Relaxed structures from a DFT study of these cases:
- tetraisopropoxohafnium adsorbed on a full inhibitor layer of butanethiol (bound by BuSH → C4H9S* + ½ H2; 5.7 per nm²) on bare Ru(0001)
- the reaction Hf(OiPr)4 → C12H27HfO4* + H* (by C-H scission; Hf(OiPr)4 = tetraisopropoxohafnium) at a full inhibitor layer of butanethiol (bound by BuSH → C4H9S* + ½ H2; 5.7 per nm²) on bare Ru(0001)
- the reaction [C4H9S]* + Hf(OiPr)4 → OiPr* + [C4H9S]Hf(OiPr)3 (Hf(OiPr)4 = tetraisopropoxohafnium) at a full inhibitor layer of butanethiol (bound by BuSH → C4H9S* + ½ H2; 5.7 per nm²) on bare Ru(0001)
- the reaction Hf(OiPr)4 → Hf(OiPr)3* + OiPr* (Hf(OiPr)4 = tetraisopropoxohafnium) at a full inhibitor layer of butanethiol (bound by BuSH → C4H9S* + ½ H2; 5.7 per nm²) on bare Ru(0001)
- tetraisopropoxohafnium adsorbed on a full inhibitor layer of butanethiol (bound by BuSH → C4H9S* + ½ H2; 5.7 per nm²), less one molecule per cell, on bare Ru(0001)
- the reaction Hf(OiPr)4 → C12H27HfO4* + H* (by C-H scission; Hf(OiPr)4 = tetraisopropoxohafnium) at a full inhibitor layer of butanethiol (bound by BuSH → C4H9S* + ½ H2; 5.7 per nm²), less one molecule per cell, on bare Ru(0001)
- the reaction Hf(OiPr)4 → Hf(OiPr)3* + OiPr* (Hf(OiPr)4 = tetraisopropoxohafnium) at a full inhibitor layer of butanethiol (bound by BuSH → C4H9S* + ½ H2; 5.7 per nm²), less one molecule per cell, on bare Ru(0001)
- the reaction [C4H9S]* + Hf(OiPr)4 → OiPr* + [C4H9S]Hf(OiPr)3 (Hf(OiPr)4 = tetraisopropoxohafnium) at a full inhibitor layer of butanethiol (bound by BuSH → C4H9S* + ½ H2; 5.7 per nm²), less one molecule per cell, on bare Ru(0001)

They can include metastable forms and reference structures, such as a clean host or a free molecule. Learned potentials proposed many of the starting structures, and made any amorphous part.

A slab (C48H109HfO4Ru100S9), relaxed in r2SCAN+rVV10 with the first 50 atoms held:
271
Lattice="13.485 0 0 -6.7425 11.6784 0 0 0 35" pbc="T T F"
Ru 0 1.557 6
Ru 2.697 1.557 6
Ru 5.394 1.557 6
Ru 8.091 1.557 6
Ru 10.788 1.557 6
Ru -1.349 3.893 6
Ru 1.348 3.893 6
Ru 4.045 3.893 6
Ru 6.742 3.893 6
Ru 9.439 3.893 6
Ru -2.697 6.229 6
Ru 0 6.229 6
Ru 2.697 6.229 6
Ru 5.394 6.229 6
Ru 8.091 6.229 6
Ru -4.046 8.564 6
Ru -1.349 8.564 6
Ru 1.348 8.564 6
Ru 4.045 8.564 6
Ru 6.742 8.564 6
Ru -5.394 10.9 6
Ru -2.697 10.9 6
Ru 0 10.9 6
Ru 2.697 10.9 6
Ru 5.394 10.9 6
Ru 1.348 0.779 8.126
Ru 4.045 0.779 8.126
Ru 6.742 0.779 8.126
Ru 9.439 0.779 8.126
Ru 12.136 0.779 8.126
Ru 0 3.114 8.126
Ru 2.697 3.114 8.126
Ru 5.394 3.114 8.126
Ru 8.091 3.114 8.126
Ru 10.788 3.114 8.126
Ru -1.349 5.45 8.126
Ru 1.348 5.45 8.126
Ru 4.045 5.45 8.126
Ru 6.742 5.45 8.126
Ru 9.439 5.45 8.126
Ru -2.697 7.786 8.126
Ru 0 7.786 8.126
Ru 2.697 7.786 8.126
Ru 5.394 7.786 8.126
Ru 8.091 7.786 8.126
Ru -4.046 10.121 8.126
Ru -1.349 10.121 8.126
Ru 1.348 10.121 8.126
Ru 4.045 10.121 8.126
Ru 6.742 10.121 8.126
Ru 5.387 1.557 10.237
Ru 8.087 1.551 10.238
Ru 10.784 1.559 10.238
Ru -1.358 3.894 10.248
Ru 1.357 3.883 10.249
Ru 6.734 3.9 10.244
Ru -2.701 6.234 10.23
Ru -0.008 6.222 10.231
Ru 8.091 6.23 10.242
Ru -4.051 8.569 10.239
Ru -1.347 8.557 10.241
Ru 1.355 8.556 10.249
Ru 4.052 8.564 10.236
Ru -2.707 10.902 10.239
Ru 0.003 10.905 10.245
Ru 2.701 10.899 10.231
Ru 0.01 1.554 10.258
Ru 2.691 1.568 10.25
Ru 4.041 3.893 10.255
Ru 9.445 3.895 10.25
Ru 2.697 6.231 10.258
Ru 5.4 6.241 10.251
Ru 6.737 8.571 10.269
Ru -5.392 10.903 10.265
Ru 5.398 10.9 10.258
Ru 1.353 0.785 12.344
Ru 4.052 0.773 12.294
Ru 6.772 0.774 12.314
Ru 9.432 0.767 12.291
Ru 12.128 0.782 12.314
Ru -0.006 3.134 12.317
Ru 5.398 3.097 12.313
Ru 8.072 3.149 12.294
Ru 10.776 3.113 12.319
Ru -1.337 5.438 12.302
Ru 4.048 5.425 12.312
Ru 9.413 5.434 12.322
Ru 1.334 5.478 12.295
Ru 6.754 5.464 12.282
Ru -2.678 7.745 12.307
Ru 0.006 7.793 12.317
Ru 2.702 7.771 12.324
Ru 5.428 7.771 12.35
Ru 8.085 7.774 12.319
Ru -4.019 10.123 12.327
Ru -1.339 10.116 12.299
Ru 1.341 10.132 12.313
Ru 4.043 10.114 12.314
Ru 2.686 3.147 12.353
Ru 6.748 10.175 12.351
S 5.362 1.503 14.045
S -4.022 8.49 14.014
S 4.028 8.571 14.025
S 0.012 9.317 14.042
S 10.653 1.562 14.065
S -0.155 4.611 14.115
S 3.601 4.3 14.292
S 8.51 4.397 14.254
S -5.877 11.321 14.324
H 6.236 4.648 15.118
H 7.1 6.197 15.116
H 2.077 6.004 15.199
H -0.125 1.631 15.288
H -2.191 4.244 15.308
C 7.191 5.131 15.347
H 8.658 1.412 15.369
H 3.528 1.789 15.505
C -0.06 0.596 15.626
C 9.706 1.26 15.64
C -1.184 4.495 15.641
C 2.86 5.361 15.608
H 12.412 0.191 15.689
C 4.5 1.314 15.664
H 4.337 0.239 15.776
H 9.868 0.197 15.841
C -4.487 8.219 15.773
H 7.921 8.4 15.794
C 3.867 8.869 15.843
H 3.71 5.988 15.903
H -1.616 6.577 15.857
C 0.176 9.123 15.862
H 5.819 9.731 15.924
H 3.267 9.779 15.921
H 9.186 7.156 15.951
H 1.074 8.52 16.011
H -0.776 3.66 16.217
H 3.294 8.033 16.249
H -0.69 8.539 16.179
H 1.117 11.014 16.197
H -0.629 11.057 16.203
C -1.139 5.779 16.44
H 5.747 8.059 16.439
H 1.428 4.056 16.537
C 5.223 9.019 16.503
H -3.93 10.153 16.498
C 0.23 10.475 16.542
H 9.893 3.169 16.574
H -0.096 6.079 16.587
H 5.274 3.015 16.703
H -2.693 8.925 16.738
H 1.693 0.866 16.84
H 6.295 1.589 16.824
C 5.251 1.926 16.827
C 10.13 2.127 16.802
C 2.383 4.533 16.786
C 7.619 4.895 16.787
C -3.774 9.105 16.772
C 0.678 0.465 16.949
H 11.212 2.07 16.937
H 8.671 5.187 16.899
H 3.092 3.717 16.969
H 7.58 3.822 17.009
H -5.947 11.081 17.195
H 6.844 6.735 17.546
H 5.735 5.389 17.719
H -2.904 5.571 17.66
C -1.818 5.62 17.8
C 6.793 5.672 17.801
H 8.347 1.754 17.949
H -0.103 2.243 17.877
H 1.648 6.254 17.86
C 5.115 9.47 17.962
H 4.486 10.369 18.001
C -0.03 1.172 18.102
C 9.434 1.722 18.098
H 3.524 1.792 18.098
C 2.256 5.363 18.06
C 0.229 10.395 18.068
H 12.427 0.802 18.177
C 4.592 1.555 18.152
H -1.532 4.657 18.237
C -4.315 8.838 18.175
H 8.08 8.961 18.157
H 2.348 10.022 18.225
H 4.654 0.469 18.286
H 9.675 0.679 18.34
H 3.249 5.737 18.337
H -1.677 7.717 18.337
H 6.101 9.79 18.316
H -4.138 7.789 18.438
H 1.364 8.566 18.367
H -0.709 9.94 18.407
H 0.232 11.416 18.466
H 3.618 7.999 18.55
C 1.413 9.627 18.629
C -1.464 6.737 18.771
C 4.568 8.403 18.903
H 9.593 3.671 19.024
H 0.657 4.228 18.986
H -0.401 6.712 19.024
H 5.266 7.568 18.987
H -3.865 10.798 18.975
C 1.663 4.583 19.224
C 7.287 5.477 19.226
C -3.72 9.749 19.238
C 5.208 2.264 19.349
C 9.823 2.629 19.257
H 5.087 3.348 19.263
H 8.336 5.776 19.315
H -2.646 9.579 19.348
C 0.667 0.976 19.441
H 1.71 1.3 19.397
H 6.28 2.056 19.423
H 2.275 3.704 19.448
H 10.896 2.565 19.457
H 7.217 4.431 19.534
H -2.03 6.659 19.703
H 1.469 9.689 19.718
H -6.083 11.601 19.732
H 6.714 6.074 19.937
H 4.397 8.798 19.907
H 1.611 5.195 20.127
H 0.177 1.546 20.234
H 9.295 2.365 20.176
H -4.184 9.581 20.213
H 4.742 1.949 20.285
H 4.282 11.192 20.296
H -0.655 8.765 20.467
H 4.334 5.42 20.629
H 0.111 11.04 21.111
H 6.144 9.752 21.247
H 11.453 0.892 21.323
H -1.642 10.887 21.303
C 4.132 11.646 21.279
H 9.817 0.215 21.385
C -0.559 9.028 21.529
C 4.128 5.62 21.692
C -0.677 10.537 21.674
O 3.062 6.543 21.753
H 5.64 7.157 21.848
H 2.82 3.913 21.909
H -2.627 8.555 21.943
O 0.71 8.601 21.958
H -1.501 7.214 22.216
C 6.007 10.243 22.215
H 4.519 3.579 22.29
H 6.22 5.536 22.273
C 5.37 6.219 22.336
C -1.634 8.292 22.312
H 6.681 11.101 22.262
C 3.721 4.321 22.368
O 3.715 9.563 22.378
C 4.561 10.686 22.376
Hf 2.443 8.151 22.643
H -0.585 10.819 22.726
H 6.281 9.539 23.002
H 4.455 11.19 23.348
H 3.519 4.504 23.427
H 5.172 6.423 23.394
H -1.574 8.556 23.371
O 2.33 7.802 24.526
H -0.164 7.043 25.13
H 1.703 5.319 25.288
H 0.132 8.704 25.667
C 1.853 7.407 25.788
H 3.279 5.795 25.942
C 0.356 7.656 25.871
C 2.203 5.948 26.03
H 2.36 8.025 26.543
H -0.029 7.404 26.862
H 1.886 5.63 27.025

A slab (C48H109HfO4Ru100S9), relaxed in r2SCAN+rVV10 with the first 50 atoms held:
271
Lattice="13.485 0 0 -6.7425 11.6784 0 0 0 35" pbc="T T F"
Ru 0 1.557 6
Ru 2.697 1.557 6
Ru 5.394 1.557 6
Ru 8.091 1.557 6
Ru 10.788 1.557 6
Ru -1.349 3.893 6
Ru 1.348 3.893 6
Ru 4.045 3.893 6
Ru 6.742 3.893 6
Ru 9.439 3.893 6
Ru -2.697 6.229 6
Ru 0 6.229 6
Ru 2.697 6.229 6
Ru 5.394 6.229 6
Ru 8.091 6.229 6
Ru -4.046 8.564 6
Ru -1.349 8.564 6
Ru 1.348 8.564 6
Ru 4.045 8.564 6
Ru 6.742 8.564 6
Ru -5.394 10.9 6
Ru -2.697 10.9 6
Ru 0 10.9 6
Ru 2.697 10.9 6
Ru 5.394 10.9 6
Ru 1.348 0.779 8.126
Ru 4.045 0.779 8.126
Ru 6.742 0.779 8.126
Ru 9.439 0.779 8.126
Ru 12.136 0.779 8.126
Ru 0 3.114 8.126
Ru 2.697 3.114 8.126
Ru 5.394 3.114 8.126
Ru 8.091 3.114 8.126
Ru 10.788 3.114 8.126
Ru -1.349 5.45 8.126
Ru 1.348 5.45 8.126
Ru 4.045 5.45 8.126
Ru 6.742 5.45 8.126
Ru 9.439 5.45 8.126
Ru -2.697 7.786 8.126
Ru 0 7.786 8.126
Ru 2.697 7.786 8.126
Ru 5.394 7.786 8.126
Ru 8.091 7.786 8.126
Ru -4.046 10.121 8.126
Ru -1.349 10.121 8.126
Ru 1.348 10.121 8.126
Ru 4.045 10.121 8.126
Ru 6.742 10.121 8.126
Ru 5.388 1.556 10.237
Ru 8.087 1.55 10.24
Ru 10.783 1.559 10.239
Ru -1.358 3.894 10.248
Ru 1.357 3.883 10.25
Ru 6.734 3.9 10.244
Ru -2.701 6.234 10.231
Ru -0.009 6.223 10.232
Ru 8.09 6.229 10.242
Ru -4.05 8.57 10.239
Ru -1.346 8.557 10.243
Ru 1.354 8.555 10.249
Ru 4.052 8.564 10.236
Ru -2.708 10.902 10.239
Ru 0.004 10.905 10.246
Ru 2.701 10.9 10.233
Ru 0.01 1.554 10.258
Ru 2.69 1.569 10.252
Ru 4.041 3.893 10.254
Ru 9.445 3.895 10.251
Ru 2.698 6.231 10.258
Ru 5.401 6.241 10.252
Ru 6.736 8.572 10.27
Ru -5.392 10.903 10.265
Ru 5.398 10.9 10.258
Ru 1.353 0.784 12.343
Ru 4.053 0.774 12.294
Ru 6.77 0.774 12.316
Ru 9.434 0.769 12.294
Ru 12.128 0.781 12.315
Ru -0.006 3.137 12.317
Ru 5.396 3.096 12.311
Ru 10.775 3.112 12.32
Ru 8.071 3.15 12.294
Ru -1.337 5.438 12.304
Ru 4.049 5.423 12.312
Ru 9.412 5.434 12.322
Ru 1.334 5.478 12.294
Ru 6.754 5.464 12.283
Ru -2.679 7.746 12.307
Ru 0.007 7.794 12.318
Ru 2.703 7.772 12.324
Ru 8.087 7.775 12.316
Ru -4.02 10.121 12.327
Ru -1.34 10.116 12.299
Ru 1.342 10.13 12.314
Ru 4.044 10.114 12.315
Ru 2.687 3.148 12.353
Ru 5.427 7.771 12.352
Ru 6.747 10.176 12.351
S 5.359 1.506 14.049
S -4.028 8.489 14.015
S 4.024 8.572 14.029
S 0.009 9.319 14.044
S 10.652 1.566 14.073
S -0.163 4.609 14.12
S 3.593 4.309 14.296
S 8.495 4.4 14.254
S -5.873 11.334 14.327
H 6.22 4.642 15.118
H 7.073 6.196 15.111
H 2.07 6.028 15.178
H -0.088 1.672 15.261
H -2.211 4.223 15.287
C 7.171 5.132 15.346
H 8.641 1.424 15.359
H 3.526 1.806 15.507
C -0.03 0.643 15.621
C 9.686 1.26 15.636
C -1.208 4.475 15.633
C 2.853 5.39 15.596
H 12.438 0.252 15.704
C 4.497 1.33 15.67
H 9.836 0.192 15.824
H 4.332 0.255 15.792
C -4.523 8.224 15.765
H 7.885 8.406 15.767
C 3.85 8.891 15.843
H 3.704 6.021 15.877
H -1.66 6.55 15.872
C 0.148 9.112 15.864
H 3.215 9.779 15.904
H 5.772 9.816 15.892
H 9.147 7.162 15.954
H 1.034 8.494 16.023
H -0.803 3.635 16.203
H -0.732 8.54 16.164
H 1.123 10.98 16.243
H -0.62 11.065 16.193
H 3.308 8.042 16.265
C -1.177 5.75 16.447
H 5.755 8.164 16.47
C 5.2 9.108 16.498
H -3.967 10.164 16.47
H 9.867 3.149 16.616
H 1.424 4.102 16.552
H -0.138 6.059 16.603
C 0.213 10.459 16.555
H 5.28 3.039 16.685
H 1.738 0.922 16.809
H 6.29 1.608 16.832
C 5.249 1.952 16.827
C 10.108 2.103 16.818
C 2.379 4.586 16.79
C 7.604 4.905 16.786
H -2.745 8.932 16.756
C -3.824 9.119 16.764
C 0.721 0.533 16.938
H 11.191 2.048 16.949
H 8.657 5.193 16.888
H 3.09 3.776 16.991
H 7.561 3.834 17.018
H -5.911 11.154 17.205
H 6.837 6.756 17.534
H -2.943 5.475 17.649
H 5.733 5.411 17.745
H -0.04 2.337 17.83
C -1.862 5.565 17.8
C 6.792 5.695 17.802
H 1.63 6.324 17.826
C 5.076 9.608 17.939
H 8.33 1.699 17.963
C 2.25 5.445 18.045
H 4.396 10.469 17.952
C 0.031 1.272 18.082
C 9.417 1.657 18.104
H 3.515 1.854 18.087
H 8.003 9.016 18.121
C 0.16 10.366 18.079
H 12.486 0.909 18.176
C 4.581 1.611 18.155
H -1.544 4.613 18.24
C -4.395 8.883 18.161
H 4.634 0.528 18.312
H 9.653 0.603 18.3
H 3.241 5.837 18.305
H -1.808 7.666 18.334
H 2.269 9.966 18.32
H 6.044 9.997 18.272
H -4.232 7.837 18.447
H 1.265 8.519 18.401
H -0.795 9.923 18.382
H 0.167 11.384 18.487
H 3.673 8.075 18.601
C 1.313 9.576 18.676
C -1.563 6.695 18.773
C 4.603 8.546 18.923
H -3.935 10.854 18.923
H 0.668 4.319 19.009
H -0.503 6.712 19.043
H 5.352 7.757 19.023
H 9.565 3.559 19.128
H 5.082 3.424 19.23
C 1.673 4.69 19.232
C 7.317 5.516 19.22
C -3.805 9.809 19.212
C 5.191 2.341 19.342
C 9.817 2.51 19.299
H 8.374 5.793 19.277
H -2.735 9.632 19.338
C 0.737 1.11 19.42
H 1.787 1.403 19.353
H 6.261 2.124 19.432
H 10.895 2.454 19.474
H 2.294 3.823 19.473
H 7.233 4.477 19.548
H -2.138 6.595 19.697
H 0.704 0.07 19.755
H 1.321 9.63 19.766
H 6.775 6.138 19.934
H 4.421 8.969 19.913
H 1.619 5.324 20.119
H 0.273 1.725 20.193
H 9.313 2.187 20.214
H -4.283 9.669 20.185
H 4.712 2.053 20.28
H 4.324 11.438 20.264
H -1.036 8.709 20.473
H 4.482 5.87 20.567
H -0.068 10.881 21.211
C 4.668 11.55 21.294
H 11.811 0.879 21.415
H -1.828 10.864 21.411
C -0.9 8.912 21.543
H 5.475 10.833 21.469
C 4.234 6.051 21.624
O 3.075 6.853 21.657
H 3.104 4.222 21.833
H 5.584 7.734 21.789
C -0.893 10.418 21.758
O 0.337 8.357 21.921
H -2.991 8.596 22
H 9.471 0.35 22.064
O 3.007 10.014 22.075
H 4.826 4.057 22.217
H -1.978 7.15 22.162
C 3.958 4.716 22.297
H 6.304 6.188 22.276
C 5.389 6.784 22.291
C -2.014 8.229 22.319
C 3.532 11.306 22.271
Hf 2.167 8.339 22.507
H -0.775 10.645 22.821
H 5.133 6.989 23.336
H 3.736 4.873 23.356
H -1.898 8.427 23.387
C 3.979 11.466 23.715
H 11.09 0.798 23.9
H 4.781 10.757 23.936
O 2.239 8.117 24.411
H 3.149 11.267 24.396
H -0.138 7.167 25.167
H 1.917 5.637 25.351
H 0.012 8.872 25.62
C 1.858 7.759 25.717
H 3.453 6.319 25.909
C 0.349 7.862 25.857
C 2.37 6.363 26.031
H 2.331 8.473 26.406
H 0.033 7.621 26.874
H 2.124 6.078 27.056

A slab (C44H100HfO4Ru100S8), relaxed in r2SCAN+rVV10 with the first 50 atoms held:
257
Lattice="13.485 0 0 -6.7425 11.6784 0 0 0 32.5" pbc="T T F"
Ru 0 1.557 6
Ru 2.697 1.557 6
Ru 5.394 1.557 6
Ru 8.091 1.557 6
Ru 10.788 1.557 6
Ru -1.349 3.893 6
Ru 1.348 3.893 6
Ru 4.045 3.893 6
Ru 6.742 3.893 6
Ru 9.439 3.893 6
Ru -2.697 6.229 6
Ru 0 6.229 6
Ru 2.697 6.229 6
Ru 5.394 6.229 6
Ru 8.091 6.229 6
Ru -4.046 8.564 6
Ru -1.349 8.564 6
Ru 1.348 8.564 6
Ru 4.045 8.564 6
Ru 6.742 8.564 6
Ru -5.394 10.9 6
Ru -2.697 10.9 6
Ru 0 10.9 6
Ru 2.697 10.9 6
Ru 5.394 10.9 6
Ru 1.348 0.779 8.126
Ru 4.045 0.779 8.126
Ru 6.742 0.779 8.126
Ru 9.439 0.779 8.126
Ru 12.136 0.779 8.126
Ru 0 3.114 8.126
Ru 2.697 3.114 8.126
Ru 5.394 3.114 8.126
Ru 8.091 3.114 8.126
Ru 10.788 3.114 8.126
Ru -1.349 5.45 8.126
Ru 1.348 5.45 8.126
Ru 4.045 5.45 8.126
Ru 6.742 5.45 8.126
Ru 9.439 5.45 8.126
Ru -2.697 7.786 8.126
Ru 0 7.786 8.126
Ru 2.697 7.786 8.126
Ru 5.394 7.786 8.126
Ru 8.091 7.786 8.126
Ru -4.046 10.121 8.126
Ru -1.349 10.121 8.126
Ru 1.348 10.121 8.126
Ru 4.045 10.121 8.126
Ru 6.742 10.121 8.126
Ru 0.013 1.55 10.246
Ru 5.386 1.556 10.239
Ru 8.094 1.555 10.228
Ru 10.791 1.557 10.234
Ru -2.703 6.243 10.236
Ru -0.007 6.228 10.235
Ru 5.402 6.235 10.248
Ru 8.091 6.228 10.25
Ru -4.048 8.573 10.233
Ru 4.049 8.561 10.23
Ru 0.007 10.907 10.243
Ru 2.704 10.907 10.241
Ru 2.682 1.56 10.262
Ru -1.357 3.889 10.254
Ru 1.357 3.887 10.253
Ru 4.042 3.888 10.259
Ru 6.738 3.896 10.254
Ru 9.444 3.893 10.258
Ru 2.695 6.23 10.264
Ru -1.355 8.553 10.255
Ru 1.349 8.557 10.251
Ru 6.74 8.564 10.256
Ru -5.388 10.907 10.262
Ru -2.706 10.908 10.257
Ru 5.398 10.9 10.256
Ru 12.179 0.747 12.332
Ru 1.343 0.779 12.31
Ru 4.019 0.764 12.331
Ru 6.785 0.778 12.293
Ru 9.44 0.766 12.307
Ru 0.014 3.137 12.319
Ru 5.418 3.11 12.32
Ru 10.796 3.104 12.318
Ru 8.091 3.153 12.314
Ru 4.047 5.423 12.323
Ru 9.426 5.424 12.326
Ru -1.353 5.45 12.308
Ru 1.336 5.472 12.308
Ru 6.743 5.474 12.283
Ru -2.695 7.762 12.326
Ru 0 7.828 12.323
Ru 2.687 7.766 12.319
Ru 5.426 7.762 12.345
Ru 8.064 7.777 12.327
Ru -1.354 10.113 12.297
Ru 1.342 10.124 12.315
Ru 4.051 10.121 12.316
Ru -4.058 10.164 12.348
Ru 6.752 10.155 12.29
Ru 2.694 3.14 12.362
S 5.444 1.418 14.01
S 4.029 8.542 14.003
S -4.081 8.571 14.013
S 10.797 1.393 14.061
S -0.185 4.628 14.106
S 0.054 9.359 14.105
S 3.623 4.245 14.291
S 8.761 4.293 14.283
H 1.112 0.657 14.894
H 7.358 6.126 15.081
H -1.917 3.683 15.433
H 6.621 4.547 15.405
C 7.557 5.11 15.437
H 2.442 6.096 15.353
H 9.416 0.127 15.537
H 1.393 7.994 15.498
H 6.106 9.331 15.553
C 10.424 0.528 15.668
C -0.949 4.111 15.702
C 2.706 5.085 15.668
C 0.451 8.513 15.693
H 4.394 11.379 15.697
H -0.932 11.527 15.725
C 5.423 0.87 15.763
H 1.782 4.527 15.816
H -0.328 7.761 15.825
C -4.431 8.621 15.818
C 4.124 8.605 15.843
H 6.945 11.149 15.833
C 0.644 0.466 15.868
H -5.224 9.364 15.922
H -0.159 1.193 15.994
H 4.372 0.84 16.05
H 2.643 2.292 16.053
H -0.304 3.317 16.085
H 8.65 7.64 16.076
H 3.537 9.476 16.144
H 3.633 7.704 16.215
H 6.022 7.699 16.156
H 7.273 1.803 16.338
H -1.77 5.995 16.286
C 5.576 8.692 16.27
H -2.795 9.916 16.315
H 5.846 2.789 16.617
H -2.459 8.211 16.573
C 6.23 1.765 16.679
H 9.946 2.323 16.747
C -1.09 5.239 16.7
C -3.236 8.978 16.674
H 1.259 10.255 16.67
C 8.194 5.085 16.822
H 9.154 5.617 16.79
H 4.435 5.708 16.798
H -4.256 11.551 16.76
C 10.536 1.41 16.892
C 3.582 5.028 16.911
H -0.121 5.728 16.855
C 0.548 9.447 16.883
C 1.674 0.586 16.967
H 11.574 1.726 17.035
C 2.251 1.986 17.026
H 4.016 4.025 16.977
H 8.439 4.046 17.073
H -0.422 9.918 17.063
H 1.463 2.689 17.317
H 7.074 6.708 17.692
C 5.772 9.226 17.688
H 5.577 10.304 17.696
H 3.054 2.049 17.768
H 10.889 4.249 17.873
H 6.36 5.127 17.924
C 7.314 5.664 17.922
H 1.935 8.184 17.898
C -1.626 4.73 18.037
H 6.828 9.128 17.961
H 8.972 0.533 18.075
C 10.057 0.672 18.14
C 6.163 1.275 18.125
C 0.984 8.674 18.123
C -3.666 9.116 18.134
O 1.116 0.248 18.228
H 6.607 0.276 18.186
H 1.871 4.811 18.205
C 2.843 5.32 18.217
H -4.498 9.824 18.195
H 3.747 11.343 18.152
H 2.626 6.388 18.296
H 0.27 7.864 18.302
H 5.114 1.163 18.425
H -0.958 3.95 18.424
H -4.063 8.155 18.481
H 3.841 8.696 18.532
H 7.883 2.43 18.74
H -2.393 6.653 18.661
C 4.903 8.542 18.733
H -2.175 10.562 18.739
H 5.08 7.464 18.761
H -1.699 8.883 19.018
C -2.54 9.578 19.044
C 6.869 2.218 19.085
C -1.774 5.846 19.06
H 6.34 3.17 19.154
H 1.901 10.287 19.25
C 7.959 5.588 19.299
H -0.803 6.273 19.322
C 10.427 1.389 19.43
H 10.041 2.412 19.442
H 3.759 3.771 19.414
C 3.637 4.857 19.432
H 4.635 5.303 19.448
H 8.835 6.236 19.36
C 1.136 9.519 19.381
H 11.513 1.45 19.537
H 8.289 4.571 19.526
H 0.202 10.022 19.641
H 5.104 8.943 19.728
H -2.242 5.495 19.982
Hf 1.302 0.68 20.111
H 6.943 1.8 20.092
H 7.265 5.896 20.084
H -2.873 9.661 20.082
H 1.43 8.901 20.233
H 10.027 0.873 20.307
H 3.142 5.117 20.369
O 0.275 2.26 20.515
O 3.147 1.002 20.566
H 0.733 4.834 20.592
H 7.053 8.314 20.628
H -1.338 3.47 20.747
H 5.079 0.439 20.855
H 4.883 2.898 21.207
H -4.764 8.546 21.16
O -6.026 10.875 21.171
C -0.439 3.177 21.307
C 4.242 0.847 21.441
C 0.415 4.41 21.545
C 7.682 8.52 21.496
H 5.162 9.67 21.815
C 4.644 2.199 22.007
H 1.307 4.141 22.116
H -0.14 5.171 22.097
C 7.29 9.849 22.119
H -3.161 10.581 22.123
H 7.57 7.702 22.21
H 11.991 1.64 22.389
C -2.854 11.54 22.544
C -0.872 2.511 22.603
H 3.819 2.615 22.592
C 5.86 9.856 22.633
H 5.516 2.103 22.656
H -5.52 10.056 22.964
H 3.058 0.255 23.137
H 5.622 10.825 23.074
H 0.007 2.18 23.163
H -1.443 3.201 23.228
H -2.003 11.372 23.207
H 5.718 9.085 23.392
